Relaxed structures: I-42m Cu2CdSnTe4(101) on P63mc GaN(11-20)

2 cells of Cu2CdSnTe4(101) on 3 of GaN(11-20), with [1-1-1] along [1-101]; the film is strained by +2.6% and −2.8% in the plane and +0.5% along its normal. The learned potential PET-MAD placed the film on the substrate, for up to three pairs of terminations. DFT then relaxed up to 6 Å on each side of the interface, with the rest of the substrate held and the rest of the film rigid, and the same atoms of each slab alone.

The interface (8 Cd, 16 Cu, 72 Ga, 72 N, 8 Sn and 32 Te atoms), relaxed in r2SCAN+rVV10:
208
Lattice="5.1828 5.512 0 -10.3655 5.512 0 0 0 53.76" pbc="T T F"
N -4.525 4.575 6.914
N 0.658 4.575 6.914
N -7.115 6.446 6.913
N -1.933 6.446 6.913
N 3.25 6.446 6.913
N -4.525 10.087 6.914
Ga -0.126 0.725 7.141
Ga -7.901 4.783 7.139
Ga -2.718 4.783 7.139
Ga 2.465 4.783 7.139
Ga -5.309 6.237 7.141
Ga -0.126 6.237 7.141
N 0.642 1.835 8.5
Ga -2.591 1.857 8.462
Ga -5.184 3.653 8.461
N -1.95 3.675 8.5
Ga -0.001 3.653 8.461
N 3.233 3.675 8.5
N -4.54 7.347 8.5
N 0.642 7.347 8.5
Ga -7.774 7.369 8.462
Ga -2.591 7.369 8.462
Ga -5.184 9.165 8.461
N -1.95 9.187 8.5
Ga -0.005 0.911 10.117
Ga -7.779 4.6 10.117
N -4.551 4.583 10.089
Ga -2.597 4.6 10.117
N 0.632 4.583 10.089
Ga 2.586 4.6 10.117
N -7.143 6.439 10.089
Ga -5.188 6.424 10.117
N -1.96 6.439 10.089
Ga -0.005 6.424 10.117
N 3.223 6.439 10.089
N -4.551 10.095 10.089
Ga -2.592 1.837 11.684
N 0.639 1.837 11.684
Ga -5.183 3.675 11.684
N -1.953 3.675 11.684
Ga 0 3.675 11.684
N 3.23 3.675 11.684
Ga -7.774 7.349 11.684
N -4.544 7.349 11.684
Ga -2.592 7.349 11.684
N 0.639 7.349 11.684
Ga -5.183 9.187 11.684
N -1.953 9.187 11.684
Ga 0 0.919 13.275
Ga -7.774 4.593 13.275
N -4.544 4.593 13.275
Ga -2.592 4.593 13.275
N 0.639 4.593 13.275
Ga 2.591 4.593 13.275
N -7.135 6.431 13.275
Ga -5.183 6.431 13.275
N -1.953 6.431 13.275
Ga 0 6.431 13.275
N 3.23 6.431 13.275
N -4.544 10.105 13.275
Ga -2.592 1.837 14.867
N 0.639 1.837 14.867
Ga -5.183 3.675 14.867
N -1.953 3.675 14.867
Ga 0 3.675 14.867
N 3.23 3.675 14.867
Ga -7.774 7.349 14.867
N -4.544 7.349 14.867
Ga -2.592 7.349 14.867
N 0.639 7.349 14.867
Ga -5.183 9.187 14.867
N -1.953 9.187 14.867
Ga 0 0.919 16.458
Ga -7.774 4.593 16.458
N -4.544 4.593 16.458
Ga -2.592 4.593 16.458
N 0.639 4.593 16.458
Ga 2.591 4.593 16.458
N -7.135 6.431 16.458
Ga -5.183 6.431 16.458
N -1.953 6.431 16.458
Ga 0 6.431 16.458
N 3.23 6.431 16.458
N -4.544 10.105 16.458
Ga -2.592 1.837 18.049
N 0.639 1.837 18.049
Ga -5.183 3.675 18.049
N -1.953 3.675 18.049
Ga 0 3.675 18.049
N 3.23 3.675 18.049
Ga -7.774 7.349 18.049
N -4.544 7.349 18.049
Ga -2.592 7.349 18.049
N 0.639 7.349 18.049
Ga -5.183 9.187 18.049
N -1.953 9.187 18.049
Ga 0.002 0.919 19.639
Ga -7.774 4.595 19.648
N -4.545 4.599 19.634
Ga -2.591 4.591 19.632
N 0.642 4.597 19.638
Ga 2.596 4.593 19.637
N -7.143 6.43 19.647
Ga -5.196 6.434 19.63
N -1.948 6.427 19.625
Ga 0.004 6.429 19.631
N 3.233 6.429 19.635
N -4.54 10.107 19.639
Ga -2.58 1.83 21.231
N 0.635 1.836 21.237
Ga -5.185 3.668 21.196
N -1.952 3.67 21.206
Ga -0.002 3.667 21.205
N 3.225 3.677 21.213
Ga -2.602 7.348 21.19
N 0.646 7.346 21.22
Ga -7.775 7.353 21.25
N -4.548 7.352 21.207
Ga -5.195 9.185 21.215
N -1.953 9.184 21.256
Ga -0.014 0.906 22.829
N -4.522 4.634 22.797
Ga -2.568 4.558 22.834
N 0.649 4.569 22.84
N -7.133 6.417 22.84
N -1.921 6.379 22.752
Ga 0.015 6.399 22.802
N 3.216 6.426 22.829
Ga -5.203 6.456 22.811
N -4.534 10.121 22.809
Ga -7.789 4.616 22.865
Ga 2.607 4.58 22.856
Ga -0.1 3.464 24.219
Ga -5.262 3.586 24.168
Ga -2.599 7.418 24.171
N 3.251 3.635 24.335
N -4.447 7.463 24.267
Ga -5.285 9.165 24.315
Ga -2.658 1.856 24.423
N -1.935 3.619 24.357
N 0.577 7.38 24.367
N -1.922 9.152 24.441
N 0.687 1.77 24.451
Ga -7.736 7.386 24.467
Cu 0.199 0.507 25.811
Cu -4.074 6.391 25.862
Cd -0.036 6.379 26.325
Te 2.7 6.026 26.622
Te -6.518 6.404 26.597
Cd -2.175 9.313 26.723
Te -2.367 4.961 27.029
Te -4.777 9.797 27.588
Cu -3.631 2.058 28.252
Cu -6.445 8.057 28.515
Te 1.541 3.304 28.861
Te -0.67 8.535 28.995
Sn 0.457 0.89 29.593
Sn -2.281 6.271 29.579
Te -4.98 6.829 30.243
Te -2.264 1.269 30.293
Cu -6.143 4.688 31.019
Cu 1.631 4.688 31.019
Te -8.533 5.314 31.775
Te -0.758 5.314 31.775
Cd -2.269 3.023 32.427
Cd -4.86 8.535 32.427
Te -5.007 3.51 33.003
Te 2.767 3.51 33.003
Cu -8.752 6.875 33.805
Cu -0.978 6.875 33.805
Te -0.77 1.986 34.587
Te -3.361 7.498 34.587
Sn -4.858 5.223 35.203
Sn 2.916 5.223 35.203
Te -7.576 5.7 35.769
Te 0.198 5.7 35.769
Cu -0.986 3.574 36.596
Cu -3.577 9.086 36.596
Te -3.376 4.2 37.352
Te -5.967 9.713 37.352
Cd -7.477 7.421 38.004
Cd 0.297 7.421 38.004
Te 0.149 2.397 38.579
Te -2.442 7.909 38.579
Cu -3.595 5.762 39.382
Cu 4.179 5.762 39.382
Te -5.979 6.385 40.164
Te 1.796 6.385 40.164
Sn -7.475 4.11 40.779
Sn 0.299 4.11 40.779
Te -2.419 4.587 41.346
Te -5.011 10.099 41.346
Cu -3.606 2.458 42.189
Cu -6.198 7.97 42.189
Te 1.766 3.118 42.94
Te -0.826 8.63 42.94
Cd 0.367 0.773 43.624
Cd -2.224 6.285 43.624
Te -5.018 6.673 44.094
Te 2.756 6.674 44.094
Cu -6.367 4.634 45.017
Cu 1.407 4.634 45.017
Sn -2.646 3.325 45.777
Sn -5.237 8.837 45.777
Te -8.642 5.429 46.001
Te -0.868 5.429 46.001
Te -5.082 3.331 46.868
Te 2.692 3.331 46.868

The strained slab of I-42m Cu2CdSnTe4(101) alone (8 Cd, 16 Cu, 8 Sn and 32 Te atoms), relaxed in r2SCAN+rVV10:
64
Lattice="5.1828 5.512 0 -10.3655 5.512 0 0 0 34.56" pbc="T T F"
Te -6.167 6.806 6.687
Te 1.608 6.807 6.688
Cu -4.134 5.868 7.602
Cu 3.642 5.866 7.599
Cd -7.194 4.853 8.251
Cd 0.584 4.854 8.253
Te -2.292 4.557 8.551
Te -4.884 10.067 8.553
Cu -3.489 2.251 9.072
Cu -6.078 7.759 9.072
Te 1.923 3.097 10.002
Te -0.668 8.611 10.001
Sn 0.342 0.865 10.669
Sn -2.248 6.377 10.668
Te -2.374 1.325 11.205
Te -4.964 6.836 11.206
Cu -6.112 4.699 12.028
Cu 1.662 4.699 12.028
Te -8.502 5.326 12.783
Te -0.728 5.326 12.783
Cd -2.238 3.034 13.435
Cd -4.829 8.547 13.435
Te -4.977 3.522 14.011
Te 2.797 3.522 14.011
Cu -8.721 6.887 14.813
Cu -0.947 6.887 14.813
Te -0.739 1.998 15.595
Te -3.331 7.51 15.595
Sn -4.827 5.235 16.211
Sn 2.947 5.235 16.211
Te -7.546 5.712 16.778
Te 0.229 5.712 16.778
Cu -0.955 3.586 17.604
Cu -3.547 9.098 17.604
Te -3.345 4.212 18.36
Te -5.936 9.724 18.36
Cd -7.447 7.433 19.012
Cd 0.328 7.433 19.012
Te 0.18 2.408 19.587
Te -2.411 7.92 19.587
Cu -3.564 5.774 20.39
Cu 4.21 5.774 20.39
Te -5.948 6.396 21.172
Te 1.826 6.396 21.172
Sn -7.445 4.122 21.787
Sn 0.33 4.122 21.787
Te -2.389 4.599 22.354
Te -4.98 10.111 22.354
Cu -3.575 2.47 23.198
Cu -6.167 7.982 23.198
Te 1.796 3.13 23.948
Te -0.795 8.642 23.948
Cd 0.398 0.785 24.632
Cd -2.193 6.297 24.632
Te -4.987 6.685 25.103
Te 2.787 6.685 25.103
Cu -6.336 4.646 26.025
Cu 1.438 4.646 26.025
Sn -2.615 3.337 26.785
Sn -5.206 8.849 26.785
Te -8.612 5.44 27.009
Te -0.837 5.44 27.009
Te -5.051 3.343 27.876
Te 2.723 3.343 27.876

The interface (8 Cd, 16 Cu, 72 Ga, 72 N, 8 Sn and 32 Te atoms), relaxed in r2SCAN+rVV10:
208
Lattice="5.1828 5.512 0 -10.3655 5.512 0 0 0 53.76" pbc="T T F"
N -4.525 4.575 6.751
N 0.658 4.575 6.751
N -7.115 6.446 6.75
N -1.933 6.446 6.75
N 3.25 6.446 6.75
N -4.525 10.087 6.751
Ga -0.126 0.725 6.979
Ga -7.901 4.783 6.977
Ga -2.718 4.783 6.977
Ga 2.465 4.783 6.977
Ga -5.309 6.237 6.979
Ga -0.126 6.237 6.979
N 0.642 1.835 8.338
Ga -2.591 1.857 8.299
Ga -5.184 3.653 8.299
N -1.95 3.675 8.338
Ga -0.001 3.653 8.299
N 3.233 3.675 8.338
N -4.54 7.347 8.338
N 0.642 7.347 8.338
Ga -7.774 7.369 8.299
Ga -2.591 7.369 8.299
Ga -5.184 9.165 8.299
N -1.95 9.187 8.338
N -4.551 4.583 9.927
N 0.632 4.583 9.927
N -7.143 6.439 9.927
N -1.96 6.439 9.927
N 3.223 6.439 9.927
N -4.551 10.095 9.927
Ga -0.005 0.911 9.955
Ga -7.779 4.6 9.955
Ga -2.597 4.6 9.955
Ga 2.586 4.6 9.955
Ga -5.188 6.424 9.955
Ga -0.005 6.424 9.955
Ga -2.592 1.837 11.522
N 0.639 1.837 11.522
Ga -5.183 3.675 11.522
N -1.953 3.675 11.522
Ga 0 3.675 11.522
N 3.23 3.675 11.522
Ga -7.774 7.349 11.522
N -4.544 7.349 11.522
Ga -2.592 7.349 11.522
N 0.639 7.349 11.522
Ga -5.183 9.187 11.522
N -1.953 9.187 11.522
Ga 0 0.919 13.113
Ga -7.774 4.593 13.113
N -4.544 4.593 13.113
Ga -2.592 4.593 13.113
N 0.639 4.593 13.113
Ga 2.591 4.593 13.113
N -7.135 6.431 13.113
Ga -5.183 6.431 13.113
N -1.953 6.431 13.113
Ga 0 6.431 13.113
N 3.23 6.431 13.113
N -4.544 10.105 13.113
Ga -2.592 1.837 14.704
N 0.639 1.837 14.704
Ga -5.183 3.675 14.704
N -1.953 3.675 14.704
Ga 0 3.675 14.704
N 3.23 3.675 14.704
Ga -7.774 7.349 14.704
N -4.544 7.349 14.704
Ga -2.592 7.349 14.704
N 0.639 7.349 14.704
Ga -5.183 9.187 14.704
N -1.953 9.187 14.704
Ga 0 0.919 16.295
Ga -7.774 4.593 16.295
N -4.544 4.593 16.295
Ga -2.592 4.593 16.295
N 0.639 4.593 16.295
Ga 2.591 4.593 16.295
N -7.135 6.431 16.295
Ga -5.183 6.431 16.295
N -1.953 6.431 16.295
Ga 0 6.431 16.295
N 3.23 6.431 16.295
N -4.544 10.105 16.295
Ga -2.592 1.837 17.886
N 0.639 1.837 17.886
Ga -5.183 3.675 17.886
N -1.953 3.675 17.886
Ga 0 3.675 17.886
N 3.23 3.675 17.886
Ga -7.774 7.349 17.886
N -4.544 7.349 17.886
Ga -2.592 7.349 17.886
N 0.639 7.349 17.886
Ga -5.183 9.187 17.886
N -1.953 9.187 17.886
Ga -0.003 0.93 19.48
Ga -7.778 4.604 19.457
N -4.544 4.598 19.458
Ga -2.594 4.588 19.474
N 0.644 4.583 19.485
Ga 2.593 4.591 19.486
N -7.143 6.445 19.49
Ga -5.186 6.429 19.469
N -1.952 6.421 19.461
Ga -0.002 6.422 19.469
N 3.233 6.424 19.483
N -4.549 10.121 19.471
Ga -5.192 3.659 21.03
Ga -2.591 7.35 21.041
N 0.642 7.334 21.042
N -4.554 7.359 21.045
Ga -5.182 9.188 21.035
N -1.964 9.191 21.011
Ga -2.599 1.832 21.064
N 0.635 1.842 21.092
N -1.95 3.661 21.053
Ga -0.011 3.679 21.073
N 3.231 3.683 21.108
Ga -7.78 7.361 21.085
Ga -7.75 4.589 22.635
N -4.545 4.598 22.584
Ga -5.187 6.399 22.643
N -1.931 6.408 22.604
Ga -0.015 0.933 22.672
Ga -2.608 4.606 22.654
N 0.665 4.588 22.683
Ga 2.589 4.588 22.714
N -7.16 6.443 22.689
Ga 0.009 6.442 22.679
N 3.244 6.405 22.698
N -4.545 10.141 22.66
Ga -5.186 8.975 24.005
Ga -2.684 2.008 24.12
Ga -5.251 3.573 24.107
Ga -2.617 7.449 24.092
N -1.927 9.18 24.104
N -1.969 3.717 24.215
Ga -0.124 3.746 24.212
N -4.518 7.292 24.185
N 0.675 7.359 24.183
N 0.623 1.908 24.31
N 3.285 3.562 24.33
Ga -7.768 7.223 24.341
Te -0.284 1.085 26.07
Sn -4.342 4.968 26.172
Sn 3.048 4.361 26.299
Te -2.256 6.772 26.549
Te 0.36 5.069 26.675
Te -7.169 5.739 26.704
Cu -3.03 9.003 27.677
Cu -0.727 3.038 27.781
Te -5.467 9.348 28.431
Te -3.156 3.647 28.459
Cd 0.552 6.948 29.204
Cd -7.084 7.102 29.169
Te 0.53 1.988 29.774
Te -2.149 7.558 29.767
Cu -3.249 5.281 30.47
Cu 4.539 5.328 30.523
Te -5.612 5.99 31.322
Te 2.162 5.99 31.322
Sn 0.666 3.715 31.938
Sn -1.926 9.227 31.938
Te -2.053 4.193 32.505
Te -4.644 9.705 32.505
Cu -3.236 2.067 33.331
Cu -5.828 7.579 33.331
Te 2.148 2.693 34.087
Te -0.443 8.205 34.087
Cd -9.728 5.914 34.739
Cd -1.954 5.914 34.739
Te -4.692 6.401 35.314
Te 3.082 6.401 35.314
Cu -5.845 4.254 36.117
Cu 1.929 4.254 36.117
Te -8.229 4.877 36.899
Te -0.455 4.877 36.899
Sn -1.951 2.602 37.514
Sn -4.543 8.114 37.514
Te -4.67 3.079 38.081
Te -7.261 8.591 38.081
Cu -8.445 6.465 38.907
Cu -0.671 6.465 38.907
Te -0.469 1.579 39.663
Te -3.06 7.091 39.663
Cd -4.571 4.8 40.315
Cd 3.203 4.8 40.315
Te -7.309 5.287 40.891
Te 0.465 5.287 40.891
Cu -0.688 3.141 41.693
Cu -3.28 8.653 41.693
Te -3.056 3.768 42.454
Te -5.648 9.28 42.454
Sn -7.165 7.03 43.077
Sn 0.609 7.03 43.077
Te 0.459 1.938 43.691
Te -2.133 7.45 43.691
Cu -3.088 5.134 44.632
Cu 4.686 5.134 44.632
Te -5.634 5.877 45.116
Te 2.14 5.877 45.116
Cd -0.071 4.06 45.492
Cd -2.663 9.572 45.492
Cu -2.879 2.69 45.934
Cu -5.47 8.202 45.934
Te -2.221 4.759 47.017
Te -4.812 10.271 47.017

The strained slab of I-42m Cu2CdSnTe4(101) alone (8 Cd, 16 Cu, 8 Sn and 32 Te atoms), relaxed in r2SCAN+rVV10:
64
Lattice="5.1828 5.512 0 -10.3655 5.512 0 0 0 34.56" pbc="T T F"
Te 0.388 1.429 6.77
Te -2.576 6.739 6.876
Sn -4.482 4.671 7.312
Te -7.495 5.425 7.471
Te -0.124 5.449 7.553
Sn 3.389 5.767 8.086
Cu -0.696 3.046 8.541
Cu -3.096 8.764 8.569
Te -5.538 9.158 9.302
Te -3.09 3.55 9.467
Cd -7.152 6.904 9.901
Cd 0.475 6.786 9.971
Te 0.517 1.995 10.61
Te -2.175 7.491 10.612
Cu 4.51 5.294 11.284
Cu -3.29 5.3 11.367
Te -5.655 5.964 12.155
Te 2.119 5.964 12.155
Sn 0.622 3.689 12.77
Sn -1.97 9.201 12.77
Te -2.096 4.166 13.337
Te -4.688 9.678 13.337
Cu -3.28 2.04 14.163
Cu -5.872 7.552 14.163
Te 2.104 2.666 14.919
Te -0.487 8.178 14.919
Cd -9.772 5.887 15.571
Cd -1.997 5.887 15.571
Te -4.736 6.374 16.146
Te 3.038 6.374 16.146
Cu -5.889 4.228 16.949
Cu 1.885 4.228 16.949
Te -8.273 4.85 17.731
Te -0.499 4.85 17.731
Sn -1.995 2.575 18.346
Sn -4.587 8.088 18.346
Te -4.714 3.053 18.913
Te -7.305 8.565 18.913
Cu -8.489 6.439 19.74
Cu -0.715 6.439 19.74
Te -0.513 1.553 20.495
Te -3.104 7.065 20.495
Cd -4.615 4.774 21.147
Cd 3.16 4.774 21.147
Te -7.353 5.261 21.723
Te 0.421 5.261 21.723
Cu -0.732 3.114 22.526
Cu -3.324 8.626 22.526
Te -3.1 3.741 23.286
Te -5.692 9.253 23.286
Sn -7.209 7.004 23.91
Sn 0.565 7.004 23.91
Te 0.415 1.912 24.524
Te -2.177 7.424 24.524
Cu -3.132 5.108 25.464
Cu 4.642 5.108 25.464
Te -5.678 5.851 25.948
Te 2.096 5.851 25.948
Cd -0.115 4.034 26.324
Cd -2.707 9.546 26.324
Cu -2.923 2.663 26.766
Cu -5.514 8.175 26.766
Te -2.265 4.732 27.849
Te -4.856 10.244 27.849
